Relaxed structures from a DFT study of interstitial H near the interface of SiO2 on Si0.75Ge0.25(110) strained to Si

They can include metastable forms and reference structures, such as a clean host or a free molecule. Learned potentials proposed many of the starting structures, and made any amorphous part.

A periodic cell (Ge48H13O146Si256, charge +1), relaxed in HSE06:
463
Lattice="10.8886 11.5491 0 -10.8886 11.5491 0 -0.1192 0.8476 31.2664" pbc="T T T"
Si 1.504 4.093 0.547
Si 1.51 15.646 0.546
Si -2.931 6.082 0.631
Si -9.391 11.871 0.634
Si 1.493 11.875 0.63
Si -2.962 13.718 0.645
Si 7.926 13.717 0.642
Si -2.929 17.628 0.638
Si 2.856 6.039 0.671
Si 1.461 7.903 0.656
Si -8.162 9.883 0.72
Si 2.722 9.884 0.708
Si 2.86 17.59 0.678
Si 1.465 19.453 0.658
Si -4.186 8.038 0.843
Si 6.706 8.037 0.845
Si -2.831 9.941 0.801
Si 8.059 9.944 0.808
Si -7.99 13.754 0.782
Si 2.899 13.755 0.781
Si -4.212 15.688 0.842
Si 6.678 15.689 0.843
Si -4.266 11.774 0.861
Si 6.622 11.775 0.858
Si -0.001 4.119 2.443
Si 0.002 0.309 2.511
Si -1.402 2.201 2.457
Si -1.406 6.025 2.462
Si -0.015 11.861 2.498
Si -1.4 13.761 2.458
Si 0.02 15.671 2.454
Si -1.389 17.573 2.46
Ge 0 7.954 2.564
Si -1.36 9.93 2.612
Ge 0.015 19.503 2.576
Si -1.345 21.479 2.611
Si 4.018 6.039 2.707
Si -6.902 9.906 2.704
Si 3.98 9.917 2.694
Si 4.025 17.599 2.713
Ge -5.497 7.996 2.799
Ge 5.373 7.996 2.793
Si -5.546 11.798 2.791
Si 5.34 11.804 2.787
Si -6.845 13.728 2.794
Si 4.044 13.736 2.793
Ge -5.489 15.671 2.816
Ge 5.402 15.677 2.819
Si 1.25 4.143 4.474
Si -2.69 6.048 4.493
Si -9.656 11.818 4.543
Si 1.202 11.843 4.532
Si -2.728 13.739 4.465
Si 8.161 13.753 4.465
Si 1.283 15.716 4.486
Si -2.673 17.569 4.489
Si 2.618 6.03 4.563
Si 1.276 7.944 4.605
Si 6.884 7.949 4.624
Ge -8.244 9.905 4.644
Ge -2.707 9.907 4.598
Ge 2.594 9.923 4.602
Ge 8.198 9.936 4.599
Si -4.107 11.839 4.618
Si 6.781 11.854 4.612
Ge -8.284 13.75 4.645
Ge 2.605 13.752 4.645
Si 2.668 17.599 4.603
Si 1.302 19.494 4.611
Si -4.066 7.947 4.674
Si -4.032 15.671 4.658
Si 6.856 15.685 4.665
Si 5.232 7.97 6.256
Si -0.033 0.252 6.513
Ge -1.427 2.169 6.48
Ge -0.026 4.155 6.495
Si 4.014 5.981 6.461
Si -1.399 6.091 6.462
Si -0.037 7.981 6.547
Si 4.021 9.959 6.524
Si -0.044 11.792 6.512
Ge -1.428 13.719 6.48
Si -5.417 15.686 6.547
Ge -0.016 15.694 6.494
Si -1.374 17.642 6.453
Si 4.08 17.595 6.501
Si -5.455 7.973 6.571
Si -6.805 9.899 6.566
Si -1.384 9.891 6.579
Si -5.429 11.805 6.56
Si 5.462 11.818 6.552
Ge -6.818 13.751 6.59
Ge 4.071 13.765 6.59
Si 5.47 15.699 6.556
Si -0.014 19.531 6.553
Si -1.359 21.439 6.573
H 5.769 8.017 7.767
Ge -2.768 6.067 8.421
Ge -2.725 17.555 8.42
Si 1.336 4.109 8.479
Ge 2.714 6.064 8.475
Si -4.144 8.01 8.524
Si 1.326 8.001 8.471
Si -8.144 9.877 8.503
Si -2.745 9.899 8.495
Si 2.736 9.865 8.501
Si 8.192 9.962 8.505
Ge -9.539 11.818 8.474
Si -4.1 11.814 8.489
Ge 1.348 11.818 8.47
Si 6.775 11.829 8.495
Si -2.766 13.736 8.466
Si 8.123 13.744 8.466
Si -8.184 13.774 8.534
Si 2.703 13.771 8.534
Si -4.133 15.639 8.498
Si 1.337 15.659 8.481
Si 6.771 15.655 8.493
Ge 2.722 17.601 8.473
Si 1.345 19.55 8.478
Si 6.963 8.005 8.823
Si -1.4 2.192 10.39
Si -0.01 4.09 10.406
Ge -1.345 6.066 10.395
Si 4.085 6.081 10.43
Si 0.016 8.025 10.43
Si -1.378 9.903 10.409
Si -10.909 11.836 10.445
Ge -5.482 11.813 10.445
Si -0.035 11.819 10.435
Si -1.401 13.737 10.39
Si -0.001 15.624 10.413
Ge -1.323 17.609 10.421
Si 4.079 17.64 10.43
Si 0.03 19.575 10.432
Si -1.352 21.463 10.438
Si -5.457 7.989 10.479
Si -6.853 9.861 10.471
Si 4.041 9.87 10.469
Ge 5.405 11.824 10.456
Si -6.88 13.747 10.468
Si 4.008 13.758 10.468
Ge -5.472 15.667 10.47
Ge 5.418 15.677 10.46
Si 5.425 7.987 10.591
Si 1.32 4.103 12.347
Si -2.751 13.739 12.319
Si 8.138 13.748 12.318
Ge -2.751 6.058 12.383
Ge 2.676 6.071 12.351
Si -4.143 7.996 12.434
Si 1.308 8.026 12.402
Si -8.176 9.903 12.418
Ge -2.724 9.902 12.386
Si 2.708 9.902 12.416
Ge 8.17 9.911 12.402
Si -9.535 11.809 12.364
Si -4.111 11.837 12.401
Si 1.346 11.807 12.354
Si 6.78 11.844 12.408
Si -8.207 13.741 12.397
Si 2.68 13.736 12.396
Si -4.1 15.64 12.418
Si 6.785 15.647 12.411
Si 1.325 15.651 12.355
Ge -2.746 17.598 12.399
Ge 2.681 17.617 12.352
Si 1.314 19.574 12.41
Si 6.766 7.995 12.51
Ge -1.361 2.22 14.247
Ge -1.361 13.766 14.248
Si 0.014 4.159 14.292
Si -1.353 6.068 14.303
Ge 4.104 6.067 14.331
Si -5.467 11.827 14.32
Ge 0.021 11.78 14.345
Si 5.421 11.829 14.324
Si -6.828 13.722 14.3
Si 4.06 13.723 14.299
Si -5.461 15.621 14.329
Si 5.427 15.622 14.324
Si 0.017 15.701 14.297
Si -1.345 17.613 14.315
Ge 4.106 17.618 14.33
Si -5.458 8.038 14.392
Si -0.023 7.983 14.35
Si 5.423 8.039 14.435
Si -6.853 9.922 14.386
Si -1.4 9.864 14.373
Si 4.034 9.925 14.388
Si -0.02 19.532 14.354
Si -1.391 21.417 14.386
Ge 0.025 23.336 14.35
Si 1.463 4.101 16.146
Si 1.468 15.649 16.15
Ge -2.809 6.06 16.189
Si -4.128 11.828 16.246
Si 6.762 11.829 16.249
Ge -2.808 17.607 16.196
Si 2.73 6.038 16.264
Si -2.809 9.909 16.255
Si 8.081 9.911 16.263
Si -9.523 11.854 16.333
Si 1.361 11.853 16.33
Si -8.103 13.723 16.255
Ge -2.682 13.743 16.265
Si 2.785 13.719 16.255
Ge 8.206 13.746 16.265
Si -4.142 15.639 16.256
Si 6.746 15.641 16.252
Si 2.734 17.587 16.264
Si -4.196 8.022 16.387
Ge 1.306 7.975 16.361
Si 6.698 8.022 16.414
Si -8.174 9.926 16.37
Si 2.71 9.928 16.371
Ge 1.31 19.523 16.364
Si -1.367 5.941 18.045
Si -1.363 17.489 18.049
Si 0.195 4.2 18.063
Si 0.198 15.748 18.066
Si -1.211 2.331 18.172
Si 4.042 5.984 18.2
Si -0.23 7.979 18.246
Si -1.476 9.978 18.164
Si -5.432 11.797 18.201
Si 5.457 11.796 18.204
Si -6.765 13.73 18.201
Si 4.125 13.73 18.201
Si -1.212 13.88 18.173
Si -5.436 15.656 18.223
Si 5.453 15.655 18.22
Si 4.045 17.534 18.2
Si -0.228 19.528 18.247
Si -1.473 21.528 18.169
Si -0.028 11.817 18.252
Si -0.026 23.367 18.253
Si -5.603 7.947 18.366
Si 5.283 7.947 18.377
Si -6.886 9.979 18.372
Si 4.002 9.979 18.374
O -2.282 5.499 19.344
O -2.281 17.049 19.348
H -7.688 13.721 19.372
H 3.201 13.722 19.372
O -2.245 14.304 19.383
O 8.644 14.303 19.382
O 1.05 4.343 19.478
O -4.452 11.733 19.52
O 6.438 11.729 19.522
O 1.052 15.893 19.48
O 3.115 5.968 19.553
O -2.354 10.127 19.553
O 8.537 10.124 19.558
O -10.027 11.595 19.618
O 0.859 11.592 19.616
O 6.399 15.649 19.573
O -4.489 15.651 19.575
O 3.12 17.515 19.555
O -7.76 10.289 19.744
O 3.129 10.294 19.745
O -4.796 7.685 19.795
O 6.085 7.679 19.807
Si -2.915 4.126 19.927
Si -2.915 15.676 19.929
Si 1.917 5.338 20.424
Si 1.922 16.887 20.424
Si 0.288 7.931 20.524
Si -3.461 10.872 20.457
Si 7.429 10.869 20.46
Si 0.29 19.479 20.525
Si -9.111 10.66 20.573
Si 1.776 10.661 20.573
O 1.025 6.557 20.989
O 1.09 9.26 20.979
O 1.032 18.108 20.99
O 1.086 20.812 20.982
H -1.027 7.967 21.187
H -1.026 19.506 21.187
Si -4.773 8.2 21.323
Si 6.111 8.2 21.332
O -4.233 9.723 21.289
O 6.656 9.721 21.293
O -2.615 4.134 21.485
O -2.812 11.907 21.508
O 8.078 11.905 21.511
O -2.616 15.683 21.488
O 2.501 4.517 21.671
O 2.503 16.066 21.672
O -8.927 11.47 21.945
O 1.957 11.47 21.946
O -6.249 8.229 22
O 4.635 8.235 22.007
O -3.891 7.228 22.29
O -3.899 18.776 22.3
O -7.805 13.658 22.581
O 3.083 13.656 22.581
O -5.94 15.524 22.573
O 4.95 15.522 22.573
Si -7.535 15.241 22.736
Si 3.355 15.239 22.737
Si -2.166 4.604 22.941
Si -2.168 16.154 22.944
O -1.704 6.162 23.01
Si -3.189 12.386 23.006
Si 7.701 12.385 23.007
O -4.279 13.566 23.015
O 6.611 13.565 23.015
O -1.708 17.713 23.013
Si -8.81 12.533 23.154
Si 2.075 12.534 23.154
O -0.931 3.716 23.451
Si -2.783 7.279 23.487
O -0.933 15.268 23.454
Si -2.786 18.828 23.494
O 0.702 1.69 23.633
Si -6.433 8.347 23.605
Si 4.452 8.351 23.612
O 0.7 13.242 23.633
Si -4.808 14.967 23.601
Si 6.083 14.967 23.601
O -2.462 8.869 23.663
O -2.465 20.419 23.667
O -3.526 4.385 23.811
O -3.869 11.162 23.774
O 7.019 11.163 23.777
O -1.857 12.822 23.776
O 9.034 12.82 23.777
O -3.528 15.935 23.813
O -7.662 9.302 23.974
O 3.222 9.304 23.983
Si -0.681 2.29 24.177
O 4.108 6.883 24.218
O -5.053 8.918 24.244
Si -0.683 13.841 24.178
O 4.109 18.43 24.214
O 2.937 4.06 24.265
O 5.832 8.921 24.252
O 2.939 15.607 24.266
Si -3.652 9.715 24.408
Si 7.235 9.717 24.413
O -8.206 11.788 24.461
O 2.677 11.789 24.463
H 0.389 9.205 24.827
O 0.798 10.069 24.836
H 0.4 20.748 24.803
O 0.804 21.615 24.829
O -3.051 6.853 25.048
Si -8.49 10.275 24.967
Si 2.393 10.278 24.973
O -5.549 14.828 25.043
O 5.343 14.828 25.043
O -3.051 18.403 25.055
Si -6.993 15.357 25.555
Si 3.898 15.358 25.555
Si 3.61 18.257 25.747
O -0.77 2.54 25.784
Si 3.606 6.707 25.75
O -0.771 14.089 25.785
O 2.004 6.963 25.863
O 2.008 18.515 25.864
O -3.292 9.938 25.965
O 7.598 9.941 25.969
O -0.596 7.155 26.138
O -0.592 18.702 26.138
O -1.82 4.886 26.338
O 4.004 5.242 26.304
Si -2.076 6.48 26.287
O -1.819 16.436 26.342
O 4.008 16.792 26.302
Si -2.073 18.03 26.291
O -8.006 10.03 26.499
O 2.88 10.035 26.505
H -4.225 12.269 26.477
H 6.664 12.27 26.484
O -7.631 14.248 26.521
O 3.262 14.248 26.523
O -6.513 7.849 26.582
O 4.368 7.849 26.588
Si 0.808 7.044 26.942
Si 0.811 18.593 26.942
Si -1.421 3.447 26.953
Si -4.115 10.904 26.988
Si 6.774 10.904 26.993
Si -1.421 14.996 26.956
O -5.568 10.275 27.199
O 5.321 10.273 27.2
Si -6.807 9.277 27.28
Si 4.079 9.28 27.283
O -2.754 7.038 27.64
O -2.749 14.362 27.643
O 8.139 14.36 27.64
O -2.748 18.589 27.645
O -9.5 12.863 27.816
O 1.39 12.863 27.811
O 0.887 5.781 27.916
O 1.006 8.322 27.896
Si 2.66 13.844 27.95
O 0.891 17.328 27.914
O 1.006 19.869 27.899
Si -8.231 13.845 27.95
O -0.4 3.601 28.202
O -0.398 15.15 28.203
O -3.394 10.905 28.433
O 7.494 10.901 28.439
O -1.007 12.042 28.568
O 9.88 12.04 28.575
O 2.181 3.642 28.718
O -1.201 9.446 28.731
O 2.182 15.189 28.72
O -1.2 20.992 28.735
Si 0.799 4.471 28.826
O -7.028 8.887 28.841
O 3.862 8.892 28.845
O -7.132 13.062 28.845
O 3.756 13.058 28.845
Si 0.802 16.02 28.826
O -3.504 4.96 28.945
Si -3.463 6.557 28.999
Si -10.336 12.13 28.98
Si 0.553 12.132 28.975
Si -3.423 14.917 29.006
Si 7.465 14.914 29.003
O -3.501 16.513 28.951
Si -3.459 18.11 29.002
O -4.968 7.148 29.093
Si 0.36 9.196 29.068
O 1.12 10.624 29.15
Si -1.951 10.832 29.097
Si 8.938 10.828 29.101
O -4.944 14.406 29.103
O 5.947 14.398 29.101
O -4.965 18.702 29.094
Si 0.362 20.743 29.071
O 1.12 22.172 29.15
Si -6.125 7.993 29.848
Si 4.763 7.993 29.848
Si -6.083 13.633 29.927
Si 4.806 13.627 29.926
O -2.577 6.989 30.299
O -2.574 14.477 30.328
O 8.315 14.476 30.326
O -2.578 18.544 30.306
O 0.555 4.856 30.378
O -10.216 12.88 30.412
O 0.673 12.884 30.407
O 0.558 16.409 30.379
O 0.485 8.524 30.53
O 0.486 20.073 30.534
O 3.777 6.988 30.652
O -2.049 10.923 30.701
O 8.838 10.916 30.707
O 3.778 18.54 30.657
H 3.556 10.752 30.844
O -5.379 12.472 30.802
O 5.509 12.466 30.801
O -5.384 9 30.869
O 5.504 8.996 30.876
H -7.33 10.75 30.854
O -6.893 14.611 30.928
O 3.998 14.607 30.928
H -5.314 16.586 31.001
H 5.577 16.577 31

A periodic cell (Ge48H13O146Si256, net moment 1 μB), relaxed in HSE06:
463
Lattice="10.8886 11.5491 0 -10.8886 11.5491 0 -0.1192 0.8476 31.2664" pbc="T T T"
Si 1.51 4.097 0.553
Si -2.925 6.083 0.639
Si -9.388 11.873 0.639
Si 1.497 11.873 0.639
Si 1.515 15.645 0.552
Si -2.921 17.634 0.636
Si 2.862 6.042 0.681
Si 1.465 7.904 0.663
Si -8.157 9.885 0.725
Si 2.728 9.884 0.722
Si -2.954 13.72 0.651
Si 7.934 13.718 0.652
Si 2.865 17.59 0.682
Si 1.469 19.454 0.664
Si -4.18 8.038 0.849
Si 6.709 8.041 0.84
Si -2.825 9.943 0.81
Si 8.065 9.945 0.811
Si -7.986 13.756 0.788
Si 2.903 13.754 0.789
Si -4.202 15.692 0.848
Si -4.259 11.777 0.867
Si 6.627 11.776 0.868
Si 6.684 15.689 0.85
Si 0.002 0.307 2.514
Si -1.393 2.206 2.467
Si 0.013 4.124 2.457
Si -1.398 6.026 2.469
Si -0.003 11.858 2.512
Si -1.392 13.758 2.466
Si 0.023 15.672 2.458
Si -1.386 17.573 2.46
Ge 0.011 7.954 2.577
Si -1.351 9.929 2.619
Ge 0.017 19.505 2.577
Si -1.348 21.478 2.62
Si 4.025 6.049 2.715
Si -6.897 9.909 2.709
Si 3.982 9.913 2.708
Si 4.03 17.597 2.716
Ge -5.495 7.997 2.804
Ge 5.386 8.001 2.786
Si -5.542 11.801 2.794
Si 5.342 11.801 2.796
Si -6.836 13.735 2.796
Si 4.045 13.735 2.803
Ge -5.482 15.679 2.821
Ge 5.406 15.676 2.825
Si 1.276 4.164 4.485
Si -2.687 6.046 4.498
Si -9.649 11.827 4.542
Si 1.226 11.827 4.543
Si -2.727 13.745 4.469
Si 8.161 13.745 4.471
Si 1.279 15.721 4.496
Si -2.679 17.589 4.48
Si 2.655 6.049 4.595
Si 6.839 7.936 4.642
Si 1.296 7.952 4.613
Ge -8.244 9.908 4.646
Ge -2.702 9.908 4.604
Ge 2.634 9.916 4.645
Ge 8.187 9.908 4.603
Si -4.102 11.841 4.622
Si 6.785 11.842 4.622
Ge -8.277 13.757 4.646
Si 2.671 17.599 4.604
Si 1.306 19.494 4.612
Si -4.061 7.947 4.678
Ge 2.605 13.754 4.659
Si -4.026 15.681 4.666
Si 6.861 15.681 4.67
Si -0.029 0.256 6.507
Ge -1.423 2.175 6.484
Ge -0.021 4.156 6.495
Si 4.067 6.017 6.488
Si -1.391 6.095 6.465
Si 5.415 7.933 6.496
Si -0.036 11.795 6.515
Ge -1.425 13.722 6.484
Ge -0.034 15.711 6.504
Si 4.084 17.59 6.503
Si -1.406 17.664 6.459
Si -0.015 19.532 6.547
Si -5.454 7.971 6.573
Si -0.027 7.984 6.552
Si -6.802 9.898 6.568
Si -1.376 9.893 6.583
Si 4.089 9.879 6.552
Si -5.428 11.805 6.562
Si 5.471 11.788 6.569
Ge 4.084 13.745 6.597
Ge -6.813 13.75 6.591
Si -5.422 15.685 6.552
Si 5.471 15.691 6.56
Si -1.35 21.444 6.568
Ge -2.765 6.077 8.422
Ge -2.8 17.661 8.411
Si 1.337 4.111 8.48
Ge 2.719 6.056 8.471
Si -4.141 8.02 8.525
Si 1.337 8.002 8.475
Si 6.6 8.226 8.529
H 5.636 9.508 8.495
Si -8.147 9.876 8.502
Si -2.744 9.911 8.496
Si 2.759 9.859 8.503
Si 8.216 9.939 8.499
Ge -9.54 11.819 8.472
Si -4.098 11.829 8.49
Ge 1.358 11.807 8.471
Si 6.818 11.822 8.491
Si -8.186 13.774 8.533
Si -2.767 13.759 8.467
Si 2.702 13.769 8.533
Si 8.124 13.759 8.469
Si -4.127 15.677 8.49
Si 1.333 15.661 8.48
Si 6.776 15.667 8.494
Ge 2.72 17.602 8.471
Si 1.341 19.549 8.476
Si -1.398 2.196 10.389
Si -0.009 4.09 10.408
Ge -1.342 6.069 10.395
Si 4.067 6.071 10.44
Si 0.02 8.028 10.429
Si -1.376 9.907 10.409
Si -10.914 11.834 10.441
Ge -5.485 11.813 10.444
Si -0.034 11.824 10.432
Ge 5.413 11.798 10.439
Si -1.401 13.744 10.386
Si -0.025 15.648 10.397
Ge -1.363 17.641 10.388
Si 4.08 17.635 10.428
Si 0.031 19.576 10.434
Si -1.349 21.459 10.427
Si -5.458 7.987 10.478
Si 4.032 9.847 10.493
Si -6.854 9.86 10.469
Si -6.88 13.748 10.466
Si 4.015 13.741 10.462
Ge -5.475 15.668 10.461
Ge 5.416 15.67 10.457
Si 5.407 7.962 10.553
Si -2.754 13.744 12.315
Si 8.135 13.743 12.315
Si 1.314 15.659 12.34
Si 1.315 4.103 12.352
Ge -2.752 6.056 12.38
Ge 2.666 6.07 12.359
Si -4.143 7.995 12.432
Si 1.304 8.031 12.406
Si -8.179 9.905 12.415
Ge -2.726 9.903 12.384
Si 2.695 9.915 12.425
Ge 8.164 9.903 12.386
Si -9.537 11.813 12.358
Si -4.112 11.838 12.399
Si 1.335 11.815 12.358
Si 6.776 11.839 12.4
Si -8.208 13.743 12.395
Si 2.674 13.741 12.384
Si -4.104 15.644 12.409
Si 6.784 15.644 12.408
Ge -2.747 17.602 12.391
Ge 2.68 17.618 12.35
Si 1.314 19.573 12.408
Si 6.754 7.987 12.468
Ge -1.366 2.217 14.246
Ge -1.368 13.771 14.247
Si 0.007 4.155 14.295
Si -1.358 6.066 14.304
Ge 4.101 6.07 14.33
Si -5.468 11.829 14.319
Ge 0.012 11.786 14.347
Si 5.417 11.829 14.318
Si -6.829 13.725 14.298
Si 4.054 13.724 14.292
Si -5.463 15.625 14.323
Si 5.425 15.62 14.321
Si 0.015 15.704 14.292
Si -1.348 17.614 14.308
Ge 4.105 17.616 14.328
Ge 0.02 23.332 14.344
Si -5.461 8.038 14.39
Si -0.029 7.982 14.35
Si 5.423 8.041 14.41
Si -6.854 9.923 14.383
Si -1.403 9.866 14.373
Si 4.028 9.926 14.388
Si -0.023 19.533 14.351
Si -1.4 21.414 14.374
Si 1.461 4.101 16.147
Si 1.465 15.649 16.146
Ge -2.813 6.058 16.19
Si -4.13 11.829 16.246
Si 6.756 11.828 16.246
Ge -2.81 17.61 16.191
Si 2.729 6.038 16.265
Si -2.812 9.91 16.256
Si 8.077 9.911 16.256
Si -9.527 11.853 16.328
Si 1.358 11.853 16.328
Si -8.106 13.722 16.253
Ge -2.688 13.748 16.265
Si 2.783 13.72 16.25
Ge 8.203 13.743 16.265
Si -4.146 15.643 16.254
Si 6.743 15.639 16.252
Si 2.732 17.587 16.263
Si -4.2 8.022 16.387
Ge 1.303 7.974 16.36
Si 6.691 8.023 16.398
Si -8.176 9.927 16.368
Si 2.708 9.927 16.372
Ge 1.307 19.524 16.361
Si -1.37 5.94 18.045
Si -1.368 17.49 18.045
Si 0.193 4.2 18.064
Si 0.195 15.749 18.062
Si -1.215 2.331 18.17
Si 4.039 5.985 18.201
Si -0.232 7.978 18.245
Si -1.479 9.978 18.164
Si -5.434 11.797 18.202
Si -0.03 11.817 18.25
Si 5.453 11.795 18.202
Si -6.767 13.731 18.199
Si 4.121 13.729 18.197
Si -1.215 13.88 18.17
Si -5.439 15.657 18.22
Si 5.451 15.654 18.218
Si 4.042 17.533 18.199
Si -0.23 19.529 18.245
Si -1.478 21.529 18.164
Si -0.028 23.367 18.25
Si -5.606 7.947 18.365
Si 5.283 7.947 18.37
Si -6.889 9.979 18.371
Si 3.997 9.978 18.374
O -2.283 5.498 19.348
O -2.28 17.048 19.349
H -7.688 13.722 19.372
H 3.197 13.721 19.369
O -2.245 14.302 19.384
O 8.644 14.301 19.386
O 1.046 4.346 19.482
O -4.457 11.731 19.525
O 6.431 11.729 19.525
O 1.048 15.893 19.479
O 3.116 5.968 19.56
O -2.356 10.126 19.555
O 8.535 10.127 19.555
O -10.032 11.593 19.618
O 0.855 11.593 19.618
O 6.397 15.646 19.573
O -4.491 15.65 19.574
O 3.119 17.514 19.558
O -7.762 10.29 19.746
O 3.126 10.289 19.749
O -4.799 7.685 19.796
O 6.088 7.683 19.801
Si -2.918 4.124 19.926
Si -2.916 15.675 19.926
Si 1.915 5.339 20.425
Si 1.918 16.886 20.423
Si 0.284 7.93 20.522
Si -3.463 10.87 20.457
Si 7.426 10.87 20.457
Si 0.287 19.479 20.521
Si -9.114 10.659 20.572
Si 1.772 10.659 20.572
O 1.025 6.559 20.993
O 1.082 9.262 20.983
O 1.029 18.108 20.99
O 1.086 20.81 20.983
H -1.032 7.962 21.186
H -1.026 19.509 21.188
Si -4.774 8.2 21.324
Si 6.114 8.2 21.327
O -4.233 9.721 21.293
O 6.658 9.721 21.294
O -2.622 4.131 21.487
O -2.813 11.905 21.511
O 8.075 11.907 21.511
O -2.62 15.68 21.487
O 2.496 4.518 21.675
O 2.497 16.066 21.674
O -8.931 11.47 21.946
O 1.955 11.47 21.947
O -6.25 8.229 22.003
O 4.638 8.233 22.004
O -3.894 7.227 22.293
O -3.896 18.776 22.296
O -7.809 13.657 22.583
O 3.079 13.657 22.582
O -5.943 15.522 22.573
O 4.946 15.522 22.574
Si -7.538 15.24 22.737
Si 3.351 15.24 22.737
Si -2.17 4.602 22.941
Si -2.17 16.151 22.941
O -1.707 6.16 23.011
Si -3.191 12.384 23.007
Si 7.697 12.384 23.007
O -4.281 13.564 23.015
O 6.607 13.564 23.018
O -1.707 17.71 23.011
Si -8.815 12.532 23.154
Si 2.073 12.532 23.154
O -0.936 3.715 23.452
Si -2.784 7.277 23.489
O -0.935 15.265 23.453
Si -2.785 18.826 23.49
O 0.698 1.689 23.634
Si -6.433 8.347 23.607
Si 4.455 8.348 23.609
O 0.698 13.238 23.634
Si -4.809 14.966 23.599
Si 6.079 14.967 23.601
O -2.463 8.868 23.662
O -2.463 20.417 23.665
O -3.53 4.385 23.813
O -3.872 11.161 23.776
O 7.017 11.16 23.776
O -1.86 12.821 23.78
O 9.029 12.819 23.78
O -3.53 15.933 23.812
O -7.661 9.304 23.977
O 3.226 9.303 23.98
Si -0.686 2.29 24.18
O 4.108 6.88 24.214
O -5.053 8.916 24.248
O 5.835 8.917 24.25
Si -0.685 13.839 24.18
O 4.107 18.43 24.215
O 2.937 4.059 24.267
O 2.936 15.607 24.267
Si -3.652 9.714 24.409
Si 7.237 9.714 24.411
O -8.211 11.787 24.462
O 2.678 11.788 24.462
H 0.398 9.197 24.837
O 0.804 10.063 24.836
H 0.4 20.744 24.817
O 0.803 21.611 24.833
Si -8.491 10.275 24.971
Si 2.398 10.276 24.972
O -5.548 14.827 25.042
O 5.339 14.829 25.044
O -3.048 6.854 25.051
O -3.049 18.401 25.051
Si -6.992 15.357 25.556
Si 3.894 15.357 25.556
Si 3.609 6.707 25.748
Si 3.607 18.257 25.749
O -0.772 2.54 25.785
O -0.77 14.09 25.786
O 2.008 6.963 25.865
O 2.006 18.516 25.863
O -3.287 9.937 25.965
O 7.601 9.938 25.966
O -0.592 7.152 26.137
O -0.593 18.702 26.137
O -1.819 4.886 26.34
O 4.008 5.243 26.302
Si -2.073 6.48 26.291
O -1.819 16.434 26.341
O 4.004 16.792 26.303
Si -2.074 18.028 26.29
O -8.004 10.031 26.501
O 2.887 10.033 26.502
H -4.218 12.267 26.477
H 6.666 12.267 26.479
O -7.627 14.247 26.522
O 3.26 14.247 26.523
O -6.515 7.849 26.582
O 4.375 7.849 26.58
Si 0.811 7.044 26.944
Si 0.81 18.594 26.944
Si -1.42 3.447 26.958
Si -4.11 10.902 26.99
Si 6.779 10.902 26.992
Si -1.419 14.996 26.959
O -5.564 10.273 27.194
O 5.326 10.271 27.2
Si -6.804 9.278 27.283
Si 4.085 9.276 27.283
O -2.749 7.04 27.642
O -2.745 14.358 27.645
O 8.142 14.36 27.645
O -2.751 18.59 27.64
O -9.494 12.864 27.815
O 1.392 12.865 27.817
O 0.89 5.781 27.917
O 1.007 8.323 27.895
O 0.891 17.329 27.915
O 1.006 19.87 27.897
Si -8.225 13.845 27.953
Si 2.663 13.845 27.954
O -0.395 3.602 28.202
O -0.395 15.152 28.204
O -3.389 10.902 28.434
O 7.502 10.905 28.434
O -1.004 12.041 28.572
O 9.888 12.042 28.571
O 2.186 3.644 28.716
O -1.197 9.446 28.733
O 2.187 15.193 28.718
O -1.196 20.996 28.737
Si 0.804 4.472 28.83
O -7.021 8.888 28.842
O 3.863 8.883 28.84
O -7.125 13.062 28.846
O 3.762 13.061 28.846
Si 0.805 16.022 28.831
O -3.499 4.963 28.942
O -3.493 16.51 28.941
Si -3.458 6.559 29.003
Si -10.33 12.131 28.982
Si 0.556 12.132 28.982
Si -3.419 14.915 29.009
Si 7.467 14.916 29.01
Si -3.46 18.107 29.001
O -4.964 7.15 29.09
Si 0.365 9.196 29.073
O 1.124 10.624 29.146
Si -1.947 10.831 29.103
Si 8.944 10.833 29.104
O -4.941 14.406 29.101
O 5.946 14.405 29.102
O -4.969 18.69 29.085
Si 0.366 20.745 29.074
O 1.126 22.172 29.146
Si 4.769 7.99 29.848
Si -6.119 7.994 29.852
Si -6.078 13.634 29.931
Si 4.811 13.63 29.932
O -2.574 6.99 30.303
O -2.57 14.478 30.33
O 8.317 14.479 30.33
O -2.576 18.544 30.299
O 0.561 4.857 30.381
O -10.208 12.881 30.412
O 0.677 12.882 30.412
O 0.563 16.409 30.382
O 0.492 8.524 30.532
O 0.494 20.074 30.534
O 3.784 6.994 30.661
O -2.047 10.922 30.705
O 8.843 10.928 30.706
O 3.782 18.541 30.657
O -5.371 12.475 30.803
O 5.519 12.471 30.802
O -5.375 9 30.869
O 5.524 9.001 30.853
H -7.326 10.754 30.858
H 3.558 10.751 30.854
O -6.893 14.612 30.926
O 3.998 14.607 30.93
H -5.3 16.582 31.002
H 5.587 16.577 31.004
